Relaxed point defects in Sn3ZnO7 (P2/m)

Each is one defect in a periodic cell, named by the atoms that it adds and removes. Nearby atoms may have rearranged, and its site needn't be the most stable one. Unless it was free, the lattice is the bulk crystal's, which may come from another functional.

One interstitial Zn atom (O84Sn36Zn13, charge +2), loosely relaxed in r2SCAN:
133
Lattice="0 9.6563 0 -0.5514 0 10.7497 16.0288 0 0.4257" pbc="T T T"
Sn 16.006 0.027 0.465
O 4.644 1.605 0.787
O 1.827 3.22 0.803
O 4.641 4.824 0.794
O 1.829 6.459 0.799
O 4.645 8.048 0.783
O 1.805 0.014 0.865
Zn 2.753 1.618 1.143
Sn 5.886 3.214 1.111
Zn 2.738 4.84 1.115
Sn 5.888 6.433 1.114
Zn 2.751 8.063 1.135
Sn 5.889 9.653 1.108
O 9.471 9.627 1.231
O 9.485 3.213 1.26
O 9.476 6.418 1.272
Zn 12.504 0.772 1.406
O 7.116 1.602 1.628
O 15.446 1.647 1.632
O 7.106 4.815 1.65
O 15.453 4.853 1.59
O 7.107 8.046 1.644
O 15.443 8.058 1.606
Sn 9 1.589 2.427
Sn 8.971 4.816 2.49
Sn 8.974 8.027 2.474
O 11.062 1.522 2.896
O 5.199 0.001 3.099
O 13.478 0.076 3.077
O 5.192 3.213 3.099
O 5.19 6.442 3.097
O 13.573 3.221 3.209
O 13.55 6.452 3.192
O 10.781 4.797 3.345
O 10.822 8.033 3.254
O 2.694 1.612 3.399
O 2.702 4.836 3.399
O 2.696 8.059 3.395
Sn 14.844 1.653 3.543
Sn 14.797 4.854 3.483
Sn 14.77 8.054 3.484
O -0.007 0.003 3.571
Zn 11.687 3.196 3.649
O 0.058 3.256 3.568
O 0.036 6.462 3.553
O 8.504 0.019 3.695
O 8.482 3.159 3.689
O 8.396 6.43 3.688
Zn 11.677 6.41 3.654
Zn 11.586 9.608 3.894
Sn 4.688 1.607 4.239
Sn 4.688 4.831 4.232
Sn 4.687 8.05 4.24
Sn 1.82 0.004 4.477
Sn 1.843 3.23 4.495
Sn 1.824 6.45 4.479
O 6.485 1.599 5.192
O 6.49 4.814 5.176
O 6.49 8.052 5.187
O 3.809 0.005 5.342
O 3.817 3.219 5.346
O 3.815 6.443 5.341
O 14.063 8.073 5.441
O 14.101 1.606 5.47
O 14.124 4.849 5.466
O 1.286 1.612 5.637
Sn 7.743 3.209 5.593
Sn 7.743 6.431 5.605
O 1.301 8.061 5.648
Sn 7.746 9.652 5.598
O 1.323 4.842 5.654
O 11.644 3.19 5.823
O 11.655 6.453 5.85
O 11.641 0.012 5.865
O 9.037 1.604 5.983
O 9.021 4.814 6.013
O 9.029 8.046 6.001
Sn 13.658 3.241 6.632
Sn 13.663 0 6.654
Sn 13.647 6.446 6.665
Sn 10.78 1.616 6.967
Sn 10.799 4.823 6.955
Sn 10.785 8.031 6.987
Zn 3.801 0.006 7.521
O 7.156 0 7.539
Zn 3.806 3.216 7.544
O 7.145 3.209 7.53
Zn 3.803 6.434 7.531
O 7.119 6.431 7.525
O 15.408 0.01 7.6
Sn 0.678 1.618 7.642
O 15.417 3.225 7.581
Sn 0.688 4.841 7.632
O 15.425 6.46 7.572
Sn 0.685 8.064 7.647
O 12.798 1.604 7.74
O 12.784 4.821 7.743
O 12.794 8.078 7.775
O 1.906 0.017 7.934
O 4.713 1.607 7.877
O 1.904 3.219 7.932
O 4.709 4.826 7.878
O 1.905 6.458 7.946
O 4.698 8.051 7.871
O 10.357 0.007 8.131
O 10.346 6.422 8.135
O 10.398 3.204 8.161
Sn 6.526 1.609 8.721
Sn 6.523 4.821 8.726
Sn 6.503 8.038 8.718
O -0.128 1.588 9.505
O 0.001 4.843 9.517
O 8.395 8.011 9.54
O -0.105 8.121 9.513
O 8.457 1.618 9.555
O 8.411 4.813 9.566
Zn 12.84 1.674 9.732
O 6.078 0.001 9.95
O 6.054 3.208 9.947
O 6.035 6.43 9.946
Zn 12.744 4.865 10.035
Zn 12.733 8.061 9.994
Sn 9.628 3.223 10.112
Sn 9.604 6.42 10.108
Sn 9.553 9.618 10.052
O 13.632 3.245 10.336
O 13.665 6.474 10.266
O 10.868 4.82 10.447
O 10.846 8.057 10.436
O 10.945 1.534 10.552
O 13.362 0.09 10.722
Sn -0.551 3.243 10.727
Sn -0.547 6.458 10.713

One interstitial Sn atom (O84Sn37Zn12, charge +4), loosely relaxed in r2SCAN:
133
Lattice="0 9.6563 0 -0.5514 0 10.7497 16.0288 0 0.4257" pbc="T T T"
Sn 0.003 0.002 0.068
O 4.651 1.612 0.785
O 1.819 3.207 0.763
O 4.641 4.829 0.822
O 1.819 6.452 0.76
O 4.652 8.047 0.786
O 1.83 0.001 0.866
Sn 5.868 0.002 1.105
Zn 2.752 1.62 1.138
Sn 5.882 3.224 1.118
Zn 2.72 4.83 1.094
Sn 5.882 6.435 1.118
Zn 2.752 8.039 1.138
O 9.585 0.003 1.202
O 9.514 3.215 1.29
O 9.514 6.445 1.29
Sn 11.997 -0.001 1.379
O 7.134 1.593 1.619
O 15.442 1.612 1.616
O 15.449 4.829 1.586
O 15.443 8.046 1.616
O 7.134 8.067 1.619
O 7.132 4.83 1.662
Sn 8.974 1.613 2.446
Sn 8.975 8.047 2.446
Sn 8.984 4.83 2.51
O 11.08 1.441 2.861
O 11.079 8.219 2.862
O 13.403 0 3.035
O 5.223 0.002 3.105
O 5.226 3.207 3.108
O 5.227 6.452 3.108
O 13.564 3.214 3.185
O 13.564 6.445 3.186
O 10.806 4.83 3.334
O 2.694 1.607 3.394
O 2.704 4.83 3.391
O 2.694 8.053 3.394
Sn 14.801 1.64 3.506
Sn 14.804 4.829 3.48
Sn 14.802 8.02 3.506
O -0.048 0.002 3.572
O 0.039 3.223 3.566
Zn 11.696 3.201 3.576
O 0.04 6.437 3.566
Zn 11.696 6.459 3.58
O 8.632 0.002 3.71
O 8.535 3.169 3.716
O 8.535 6.491 3.717
Zn 11.579 0.002 4.087
Sn 4.685 1.606 4.243
Sn 4.689 4.83 4.223
Sn 4.685 8.053 4.243
Sn 1.808 0.001 4.468
Sn 1.832 3.221 4.487
Sn 1.833 6.439 4.488
O 6.527 4.83 5.134
O 6.514 1.592 5.173
O 6.515 8.068 5.172
O 3.808 0.001 5.337
O 3.822 3.219 5.338
O 3.822 6.44 5.338
O 14.015 1.58 5.431
O 14.097 4.83 5.449
O 14.017 8.08 5.432
Sn 7.756 0.002 5.616
O 1.295 1.601 5.643
Sn 7.744 3.216 5.608
Sn 7.744 6.444 5.608
O 1.294 8.058 5.643
O 1.324 4.83 5.656
O 11.62 3.181 5.828
O 11.621 6.48 5.827
O 11.618 0.002 5.937
O 9.045 1.607 6.003
O 9.021 4.83 6.042
O 9.045 8.053 6.002
Sn 13.644 3.225 6.63
Sn 13.644 6.434 6.629
Sn 13.67 0.002 6.674
Sn 10.781 1.639 7.006
Sn 10.805 4.83 6.959
Sn 10.781 8.021 7.005
Zn 3.754 0.001 7.501
Zn 3.765 3.228 7.53
O 7.119 3.22 7.529
Zn 3.765 6.43 7.531
O 7.117 6.441 7.528
O 7.188 0.002 7.576
O 15.412 0.002 7.587
Sn 0.669 1.607 7.649
O 15.405 3.202 7.56
Sn 0.662 4.83 7.626
O 15.405 6.457 7.56
Sn 0.669 8.053 7.649
O 12.772 4.829 7.73
O 4.672 1.605 7.846
O 12.787 1.589 7.78
O 4.672 8.054 7.845
O 12.788 8.07 7.779
O 4.695 4.829 7.857
O 1.883 0.002 7.966
O 1.876 3.212 7.957
O 1.875 6.448 7.958
O 10.336 0.002 8.135
O 10.406 3.218 8.205
O 10.405 6.441 8.204
Sn 6.455 1.628 8.706
Sn 6.496 4.83 8.724
Sn 6.455 8.033 8.706
O -0.191 1.544 9.498
O 8.391 1.696 9.54
O -0.063 4.829 9.494
O 8.39 7.965 9.539
O -0.195 8.117 9.497
O 8.39 4.832 9.586
Zn 12.766 1.644 9.841
Zn 12.776 8.022 9.834
Sn 9.37 0.002 9.912
O 6.028 3.222 9.95
O 6.026 6.438 9.949
O 6.12 0.002 9.959
Zn 12.738 4.83 10.029
Sn 9.599 3.253 10.128
Sn 9.603 6.41 10.129
O 13.613 3.212 10.32
O 13.611 6.448 10.319
O 10.857 4.83 10.491
O 10.87 1.436 10.58
O 10.868 8.223 10.58
O 13.187 0 10.843
Sn 15.458 3.222 11.136
Sn 15.457 6.436 11.135

One interstitial Sn atom (O84Sn37Zn12, charge +2), loosely relaxed in r2SCAN:
133
Lattice="0 9.6563 0 -0.5514 0 10.7497 16.0288 0 0.4257" pbc="T T T"
Sn 16.022 0.001 0.45
Sn 16.017 3.219 0.428
Sn 16.017 6.44 0.428
O 4.631 1.609 0.771
O 4.62 4.829 0.794
O 4.631 8.05 0.771
O 1.806 0.001 0.871
O 1.8 3.208 0.855
O 1.801 6.451 0.855
Sn 5.87 0.001 1.088
Sn 5.872 3.221 1.093
Zn 2.716 4.83 1.132
Sn 5.872 6.438 1.093
O 9.513 0.001 1.198
Zn 2.741 1.61 1.151
Zn 2.741 8.05 1.151
Sn 12.256 0.001 1.322
O 9.493 3.215 1.256
O 9.494 6.445 1.257
O 7.107 1.604 1.594
O 15.401 1.598 1.632
O 7.105 4.83 1.608
O 15.428 4.829 1.614
O 7.107 8.055 1.594
O 15.401 8.061 1.632
Sn 8.956 1.613 2.448
Sn 8.955 8.046 2.449
Sn 8.965 4.83 2.464
O 5.195 0.002 3.084
O 10.883 1.559 3.129
O 5.197 3.215 3.084
O 5.197 6.444 3.084
O 10.879 8.099 3.136
O 13.531 0.002 3.344
O 13.561 3.208 3.263
O 10.77 4.829 3.338
O 13.561 6.453 3.264
O 2.701 1.611 3.405
O 2.701 4.83 3.404
O 2.701 8.05 3.405
Sn 14.791 4.831 3.511
O 0.045 0.003 3.586
Sn 14.83 1.629 3.558
O 0.055 3.233 3.579
O 0.056 6.429 3.579
Sn 14.831 8.031 3.559
O 8.453 0.002 3.669
O 8.413 3.203 3.666
Zn 11.67 3.218 3.655
Zn 11.67 6.44 3.653
O 8.41 6.455 3.666
Zn 11.546 0.002 4.014
Sn 4.689 1.61 4.227
Sn 4.687 4.83 4.218
Sn 4.689 8.05 4.227
Sn 1.842 0.002 4.496
Sn 1.841 3.223 4.501
Sn 1.842 6.438 4.501
O 6.483 1.604 5.181
O 6.484 4.83 5.163
O 6.483 8.056 5.181
O 3.824 0.002 5.338
O 3.827 3.22 5.335
O 3.827 6.44 5.335
O 14.135 1.614 5.521
O 14.146 4.83 5.497
O 14.138 8.047 5.522
Sn 7.733 0.002 5.589
Sn 7.731 3.222 5.582
Sn 7.731 6.439 5.582
O 1.323 1.609 5.67
O 1.338 4.83 5.681
O 1.323 8.052 5.67
O 11.655 3.198 5.838
O 11.657 6.462 5.84
O 11.656 0.002 5.912
O 9.031 1.611 5.957
O 9.015 4.83 5.989
O 9.031 8.049 5.957
Sn 13.691 0.002 6.676
Sn 13.665 3.237 6.671
Sn 13.665 6.425 6.671
Sn 10.789 4.83 6.935
Sn 10.764 1.637 6.969
Sn 10.765 8.022 6.968
Zn 3.772 0 7.502
O 7.156 0.002 7.534
Zn 3.788 3.228 7.514
O 7.123 3.22 7.51
Zn 3.788 6.43 7.513
O 7.123 6.44 7.51
O 15.422 0.002 7.635
O 15.424 3.218 7.611
O 15.424 6.442 7.612
Sn 0.691 1.614 7.668
Sn 0.689 4.831 7.669
Sn 0.69 8.047 7.668
O 4.682 1.606 7.829
O 12.773 1.598 7.76
O 4.707 4.829 7.837
O 12.767 4.83 7.754
O 4.683 8.052 7.83
O 12.774 8.062 7.761
O 1.902 0.002 7.97
O 1.908 3.217 7.967
O 1.908 6.444 7.967
O 10.281 0.001 8.072
O 10.338 3.231 8.129
O 10.34 6.429 8.13
Sn 6.469 1.621 8.691
Sn 6.505 4.83 8.706
Sn 6.469 8.039 8.691
O -0.088 1.587 9.534
O 8.363 1.663 9.531
O 8.364 7.997 9.53
O -0.089 8.073 9.533
O 0.004 4.83 9.556
O 8.384 4.83 9.563
Zn 12.793 1.669 9.775
Zn 12.8 7.993 9.775
O 6.054 0.001 9.924
Sn 9.429 0.002 9.944
O 6.001 3.222 9.918
O 6.001 6.437 9.918
Zn 12.73 4.829 10.04
Sn 9.594 3.236 10.089
Sn 9.596 6.423 10.09
O 13.644 3.225 10.311
O 13.643 6.433 10.313
O 10.857 1.544 10.379
O 10.849 4.829 10.43
O 10.86 8.116 10.38
O 13.476 0.003 10.495

One interstitial Sn atom (O84Sn37Zn12, charge +3, atomic moments summing to 0.9 μB), loosely relaxed in r2SCAN:
133
Lattice="0 9.6563 0 -0.5514 0 10.7497 16.0288 0 0.4257" pbc="T T T"
Sn 16.021 0.002 0.481
O 4.643 1.61 0.781
O 1.814 3.207 0.789
O 4.631 4.829 0.819
O 1.814 6.451 0.789
O 4.643 8.048 0.781
O 1.819 0.001 0.864
Sn 5.868 0.001 1.101
Zn 2.746 1.615 1.147
Sn 5.877 3.222 1.113
Zn 2.716 4.83 1.117
Sn 5.878 6.436 1.113
Zn 2.746 8.044 1.146
O 9.565 0.002 1.2
O 9.502 3.218 1.281
O 9.502 6.443 1.281
Sn 12.054 0.003 1.371
O 7.122 1.596 1.613
O 15.436 1.612 1.62
O 7.118 4.829 1.648
O 15.447 4.83 1.593
O 15.436 8.048 1.62
O 7.122 8.064 1.614
Sn 8.968 1.613 2.444
Sn 8.968 8.047 2.446
Sn 8.974 4.83 2.494
O 11.029 1.468 2.916
O 11.024 8.192 2.921
O 5.212 0.002 3.099
O 13.432 0.001 3.106
O 5.212 3.209 3.102
O 5.213 6.45 3.103
O 13.562 3.217 3.198
O 13.562 6.443 3.199
O 10.792 4.83 3.335
O 2.694 1.608 3.395
O 2.702 4.83 3.398
O 2.694 8.052 3.395
Sn 14.804 1.636 3.514
Sn 14.802 4.83 3.485
Sn 14.804 8.024 3.514
O -0.025 0.002 3.578
O 0.043 3.224 3.572
Zn 11.687 3.204 3.591
O 0.043 6.436 3.572
Zn 11.687 6.457 3.59
O 8.583 0.002 3.702
O 8.495 3.179 3.703
O 8.493 6.48 3.703
Zn 11.544 0.002 4.083
Sn 4.683 1.606 4.24
Sn 4.686 4.83 4.224
Sn 4.684 8.053 4.24
Sn 1.815 0.002 4.474
Sn 1.834 3.22 4.491
Sn 1.834 6.439 4.491
O 6.507 4.83 5.148
O 6.501 1.596 5.175
O 6.502 8.063 5.175
O 3.812 0.001 5.339
O 3.823 3.218 5.338
O 3.823 6.441 5.338
O 14.05 1.589 5.454
O 14.115 4.83 5.459
O 14.052 8.071 5.455
Sn 7.745 0.002 5.61
Sn 7.736 3.218 5.602
Sn 7.736 6.441 5.602
O 1.308 1.603 5.652
O 1.331 4.83 5.664
O 1.308 8.057 5.652
O 11.634 3.184 5.824
O 11.636 6.477 5.825
O 11.631 0.002 5.931
O 9.039 1.608 5.987
O 9.016 4.83 6.024
O 9.039 8.052 5.988
Sn 13.657 3.23 6.64
Sn 13.657 6.43 6.64
Sn 13.684 0.002 6.677
Sn 10.801 4.83 6.946
Sn 10.773 1.643 6.995
Sn 10.773 8.016 6.995
Zn 3.763 0.001 7.5
Zn 3.777 3.23 7.524
O 7.12 3.22 7.526
Zn 3.777 6.429 7.524
O 7.12 6.441 7.526
O 7.18 0.002 7.565
O 15.425 0.002 7.599
O 15.417 3.207 7.574
Sn 0.675 4.83 7.64
O 15.417 6.453 7.574
Sn 0.683 1.61 7.656
O 12.773 4.829 7.734
Sn 0.683 8.05 7.656
O 4.679 1.605 7.839
O 12.785 1.591 7.777
O 4.679 8.053 7.84
O 12.786 8.068 7.778
O 4.706 4.83 7.852
O 1.894 0.002 7.972
O 1.891 3.215 7.964
O 1.891 6.445 7.965
O 10.317 0.001 8.115
O 10.389 3.225 8.185
O 10.391 6.434 8.186
Sn 6.462 1.627 8.704
Sn 6.505 4.83 8.722
Sn 6.462 8.033 8.705
O -0.165 1.556 9.504
O 8.383 1.688 9.537
O -0.043 4.83 9.512
O 8.383 7.972 9.537
O -0.165 8.104 9.504
O 8.394 4.83 9.58
Zn 12.785 1.643 9.805
Zn 12.785 8.016 9.806
Sn 9.384 0.002 9.922
O 6.017 3.222 9.941
O 6.017 6.437 9.942
O 6.1 0.002 9.95
Zn 12.739 4.829 10.031
Sn 9.605 3.247 10.122
Sn 9.606 6.413 10.123
O 13.62 3.213 10.321
O 13.62 6.446 10.32
O 10.867 1.462 10.535
O 10.861 4.829 10.481
O 10.868 8.198 10.539
O 13.273 0.002 10.748
Sn 15.461 3.222 11.149
Sn 15.461 6.438 11.149

O in place of one Zn atom (O85Sn36Zn11, charge +2), loosely relaxed in r2SCAN:
132
Lattice="0 9.6563 0 -0.5514 0 10.7497 16.0288 0 0.4257" pbc="T T T"
Sn 0.084 6.439 0.043
O 2.536 1.598 0.467
O 4.665 1.603 0.738
O 4.609 4.807 0.742
O 4.608 8.06 0.745
O 1.883 6.449 0.93
O 1.954 0.449 0.997
O 1.981 2.71 0.988
Sn 5.891 3.229 1.09
Sn 5.871 6.435 1.076
Sn 5.891 9.638 1.09
O 9.45 3.218 1.246
O 9.447 6.436 1.243
O 9.454 9.653 1.248
Zn 2.812 4.838 1.329
Zn 2.797 8.083 1.307
O 7.08 1.606 1.594
O 15.413 1.614 1.604
O 7.076 4.837 1.609
O 7.077 8.034 1.609
O 15.635 4.758 1.677
O 15.627 8.117 1.676
Sn 8.973 1.608 2.46
Sn 8.966 4.83 2.459
Sn 8.967 8.04 2.46
O 5.16 3.228 3.066
O 5.117 6.434 3.054
O 5.159 9.645 3.067
O 13.578 0 3.244
O 13.578 3.223 3.242
O 13.606 6.438 3.193
O 10.786 1.612 3.315
O 10.788 4.834 3.305
O 10.788 8.04 3.311
O 2.674 4.802 3.373
O 2.674 8.072 3.379
O 2.698 1.611 3.502
O 0.07 0.014 3.565
O 8.353 -0.001 3.642
Sn 14.8 1.611 3.561
O 0.072 3.207 3.566
O 8.352 3.215 3.642
Sn 14.813 4.819 3.552
O 0.064 6.439 3.552
O 8.357 6.435 3.649
Zn 11.706 6.436 3.641
Sn 14.811 8.058 3.551
Zn 11.68 3.224 3.652
Zn 11.675 9.653 3.652
Sn 4.672 1.609 4.204
Sn 4.701 4.823 4.24
Sn 4.7 8.047 4.237
Sn 1.836 0.021 4.533
Sn 1.837 3.199 4.534
Sn 1.828 6.437 4.496
O 6.452 1.607 5.17
O 6.474 4.835 5.185
O 6.473 8.035 5.182
O 3.791 6.436 5.318
O 3.823 3.248 5.354
O 3.824 9.627 5.352
O 14.175 1.611 5.544
O 14.185 4.832 5.537
O 14.185 8.043 5.536
Sn 7.728 0.001 5.576
Sn 7.729 3.214 5.576
Sn 7.753 6.435 5.585
O 1.29 1.609 5.71
O 1.329 4.831 5.674
O 1.328 8.045 5.675
O 11.682 3.223 5.832
O 11.685 6.437 5.827
O 11.682 9.653 5.832
O 9.008 1.608 5.959
O 9.016 4.82 5.962
O 9.014 8.053 5.964
Sn 13.648 3.223 6.704
Sn 13.66 6.437 6.7
Sn 13.65 9.654 6.702
Sn 10.777 1.61 6.925
Sn 10.785 4.827 6.931
Sn 10.785 8.046 6.93
Zn 3.8 0 7.513
O 7.111 0.001 7.505
Zn 3.798 3.218 7.515
O 7.112 3.216 7.505
Zn 3.791 6.437 7.527
O 7.125 6.437 7.511
Sn 0.684 1.61 7.669
O 15.417 3.231 7.669
Sn 0.698 4.822 7.677
O 15.421 6.437 7.698
Sn 0.698 8.052 7.677
O 15.418 9.645 7.667
O 12.771 1.609 7.776
O 4.698 4.829 7.833
O 12.78 4.841 7.788
O 4.698 8.043 7.832
O 12.781 8.035 7.785
O 4.696 1.609 7.852
O 1.916 0.008 7.979
O 1.916 3.211 7.979
O 1.91 6.437 7.984
O 10.313 0 8.084
O 10.313 3.217 8.086
O 10.303 6.436 8.077
Sn 6.509 1.608 8.707
Sn 6.506 4.826 8.695
Sn 6.506 8.045 8.695
O -0.043 1.614 9.572
O 8.374 1.607 9.554
O 0.122 4.764 9.646
O 8.37 4.826 9.556
O 8.369 8.047 9.56
O 0.119 8.113 9.643
Zn 12.646 1.608 9.923
O 6.015 3.223 9.917
O 5.982 6.435 9.905
O 6.01 9.647 9.915
Zn 12.692 4.904 9.968
Zn 12.7 7.981 9.967
Sn 9.579 3.22 10.069
Sn 9.569 6.436 10.066
Sn 9.58 9.651 10.068
O 13.54 3.239 10.263
O 13.551 9.64 10.267
O 10.811 1.607 10.414
O 10.831 4.84 10.389
O 13.74 6.439 10.38
O 10.834 8.031 10.385
Sn 15.315 0.018 11.123
Sn 15.302 3.206 11.115

O in place of one Zn atom (O85Sn36Zn11, charge +1, atomic moments summing to 0.9 μB), loosely relaxed in r2SCAN:
132
Lattice="0 9.6563 0 -0.5514 0 10.7497 16.0288 0 0.4257" pbc="T T T"
Sn 0.086 6.437 0.048
O 2.472 1.598 0.502
O 4.728 1.607 0.631
O 4.605 4.804 0.743
O 4.604 8.069 0.751
O 1.902 6.455 0.909
O 1.829 0.382 1
O 1.849 2.78 0.999
Sn 5.893 3.219 1.084
Sn 5.856 6.438 1.072
Sn 5.894 9.653 1.084
O 9.464 3.224 1.243
O 9.45 6.437 1.239
Zn 2.763 8.134 1.244
O 9.465 9.65 1.243
Zn 2.784 4.808 1.276
O 7.106 1.609 1.626
O 15.344 1.609 1.597
O 7.075 4.838 1.608
O 7.077 8.035 1.609
O 15.631 4.77 1.68
O 15.611 8.1 1.675
Sn 8.979 1.609 2.46
Sn 8.962 4.831 2.456
Sn 8.963 8.043 2.456
O 5.12 6.435 3.049
O 5.153 3.221 3.061
O 5.155 9.655 3.061
O 13.599 6.435 3.208
O 10.788 1.61 3.313
O 13.572 3.228 3.256
O 10.781 4.835 3.301
O 10.783 8.039 3.299
O 13.571 9.646 3.257
O 2.674 4.806 3.38
O 2.675 8.069 3.382
O 2.695 1.609 3.517
Sn 14.813 4.819 3.55
Sn 14.81 8.053 3.549
O 0.061 0.011 3.573
Sn 14.793 1.608 3.552
O 0.063 3.205 3.573
O 8.363 3.222 3.648
O 0.061 6.437 3.564
O 8.354 6.437 3.647
Zn 11.694 6.437 3.637
O 8.364 9.651 3.648
Zn 11.672 3.226 3.651
Zn 11.671 9.649 3.652
Sn 4.67 1.609 4.212
Sn 4.693 4.823 4.227
Sn 4.691 8.05 4.222
Sn 1.833 0.013 4.528
Sn 1.833 3.204 4.53
Sn 1.833 6.438 4.496
O 6.457 1.609 5.169
O 6.469 4.835 5.178
O 6.468 8.038 5.176
O 3.801 6.436 5.317
O 3.826 3.247 5.352
O 3.827 9.628 5.352
O 14.172 1.608 5.544
O 14.187 4.831 5.54
O 14.185 8.041 5.54
Sn 7.73 0.001 5.571
Sn 7.732 3.216 5.572
Sn 7.747 6.437 5.578
O 1.277 1.608 5.704
O 1.323 4.833 5.676
O 1.321 8.041 5.677
O 11.68 3.222 5.838
O 11.683 6.437 5.83
O 11.679 9.652 5.839
O 9.013 1.609 5.963
O 9.015 4.825 5.967
O 9.015 8.05 5.967
Sn 13.652 3.221 6.704
Sn 13.661 6.436 6.702
Sn 13.652 9.652 6.705
Sn 10.783 1.609 6.931
Sn 10.788 4.829 6.931
Sn 10.788 8.045 6.933
Zn 3.81 0.001 7.523
O 7.121 -0.001 7.5
Zn 3.81 3.216 7.526
O 7.121 3.219 7.5
Zn 3.805 6.437 7.526
O 7.125 6.437 7.506
Sn 0.686 1.608 7.673
O 15.416 3.232 7.672
Sn 0.702 4.823 7.681
O 15.416 6.435 7.705
Sn 0.701 8.05 7.681
O 15.416 9.641 7.67
O 4.708 1.609 7.85
O 12.773 1.609 7.777
O 12.778 4.839 7.781
O 12.778 8.033 7.782
O 4.701 4.83 7.85
O 4.701 8.045 7.85
O 1.919 0.006 7.967
O 1.919 3.211 7.964
O 1.917 6.437 7.971
O 10.315 -0.001 8.088
O 10.314 3.219 8.087
O 10.305 6.437 8.081
Sn 6.512 1.609 8.703
Sn 6.511 4.828 8.695
Sn 6.512 8.046 8.694
O 8.385 1.608 9.545
O 8.381 4.83 9.548
O 8.382 8.045 9.548
O -0.054 1.608 9.556
O 0.129 4.771 9.647
O 0.119 8.101 9.641
O 6.045 3.228 9.916
O 5.996 6.437 9.91
O 6.046 9.646 9.915
Zn 12.673 1.609 9.966
Zn 12.709 4.89 9.987
Zn 12.712 7.981 9.997
Sn 9.586 3.223 10.069
Sn 9.58 6.437 10.068
Sn 9.588 9.652 10.069
O 13.574 3.242 10.274
O 13.573 9.633 10.274
O 10.822 1.61 10.411
O 10.84 4.84 10.389
O 13.731 6.434 10.397
O 10.842 8.033 10.39
Sn 15.349 0.023 11.144
Sn 15.35 3.192 11.142

O in place of one Sn atom (O85Sn35Zn12, charge -2), loosely relaxed in r2SCAN:
132
Lattice="0 9.6563 0 -0.5514 0 10.7497 16.0288 0 0.4257" pbc="T T T"
O 4.64 4.935 0.681
O 1.858 0.018 0.781
O 4.643 1.593 0.804
O 1.879 3.228 0.78
O 1.848 6.452 0.803
O 4.647 8.136 0.951
Sn 5.934 0.058 1.114
Sn 5.825 3.268 1.147
Zn 2.764 4.841 1.195
Sn 5.874 6.48 1.171
Zn 2.717 8.065 1.218
Zn 2.747 1.62 1.324
O 9.514 3.223 1.273
O 9.512 6.437 1.268
O 9.506 9.655 1.262
O 7.15 1.649 1.573
O 15.483 1.616 1.606
O 15.477 4.83 1.603
O 7.128 4.87 1.597
O 7.141 8.078 1.616
O 15.464 8.052 1.599
Sn 8.977 1.607 2.47
Sn 8.962 4.826 2.474
Sn 8.994 8.042 2.478
O 5.032 3.389 2.949
O 13.571 0.016 3.207
O 13.575 3.21 3.21
O 13.561 6.432 3.208
O 5.208 6.494 3.171
O 5.527 0.022 3.306
O 2.445 1.594 3.319
O 10.778 1.611 3.338
O 10.767 4.818 3.345
O 10.804 8.045 3.323
O 2.629 4.895 3.357
O 2.701 8.038 3.379
Sn 14.851 1.611 3.516
Sn 14.816 4.823 3.507
O 0.025 6.45 3.532
Sn 14.799 8.054 3.502
O 0.041 3.236 3.585
Zn 11.708 3.217 3.639
O 0.029 9.634 3.589
Zn 11.705 0.006 3.65
O 8.339 3.2 3.665
O 8.382 6.434 3.68
Zn 11.694 6.424 3.655
O 8.408 9.643 3.684
O 5.49 1.324 3.923
Sn 4.636 4.785 4.234
Sn 4.633 8.055 4.373
Sn 1.88 0.039 4.486
Sn 1.907 3.189 4.463
Sn 1.799 6.436 4.495
O 6.407 1.449 5.181
O 6.457 4.801 5.207
O 6.478 7.996 5.269
O 3.682 3.461 5.431
O 3.774 6.418 5.38
O 14.113 1.608 5.49
O 14.098 4.827 5.488
O 14.089 8.041 5.487
O 3.676 9.436 5.454
Sn 7.682 3.191 5.576
O 1.192 4.83 5.609
Sn 7.718 6.386 5.607
O 1.203 8.045 5.608
Sn 7.768 9.576 5.611
O 1.292 1.618 5.681
O 11.646 3.209 5.833
O 11.648 6.428 5.839
O 11.644 9.651 5.836
O 8.975 1.591 5.991
O 9 4.785 5.991
O 9.031 7.991 5.999
Sn 13.654 0.001 6.67
Sn 13.653 3.214 6.672
Sn 13.648 6.431 6.675
Sn 10.783 1.605 6.936
Sn 10.786 4.816 6.939
Sn 10.807 8.035 6.956
Zn 3.809 0.005 7.439
Zn 3.816 3.218 7.397
O 7.13 -0.001 7.535
O 7.078 3.193 7.511
Zn 3.808 6.429 7.508
O 15.408 0.006 7.611
Sn 0.713 1.614 7.644
O 15.403 3.214 7.62
Sn 0.695 4.822 7.613
O 7.133 6.41 7.555
O 15.4 6.438 7.618
Sn 0.688 8.053 7.616
O 12.759 1.604 7.764
O 12.762 4.819 7.767
O 12.77 8.045 7.772
O 1.918 3.231 7.949
O 1.91 6.442 7.891
O 4.698 8.043 7.917
O 1.912 9.645 7.949
O 4.658 1.612 7.957
O 4.682 4.826 7.955
O 10.292 3.209 8.092
O 10.304 6.423 8.098
O 10.286 9.651 8.084
Sn 6.481 1.61 8.743
Sn 6.511 8.038 8.729
Sn 6.481 4.828 8.777
O -0.009 1.614 9.516
O 0.005 4.839 9.51
O -0.004 8.047 9.51
O 8.386 1.608 9.568
O 8.388 4.819 9.572
O 8.4 8.043 9.565
Zn 12.765 1.615 10.034
O 6.041 3.215 9.982
Zn 12.757 4.823 10.026
O 6.048 6.47 9.986
Zn 12.762 8.049 10.037
O 6.055 9.646 9.951
Sn 9.603 -0.001 10.078
Sn 9.6 3.212 10.085
Sn 9.606 6.432 10.083
O 13.66 0.003 10.327
O 13.668 3.221 10.331
O 13.651 6.435 10.329
O 10.861 1.606 10.389
O 10.857 4.821 10.393
O 10.861 8.047 10.385
Sn -0.521 0.006 10.726
Sn -0.507 3.225 10.728
Sn -0.529 6.441 10.725
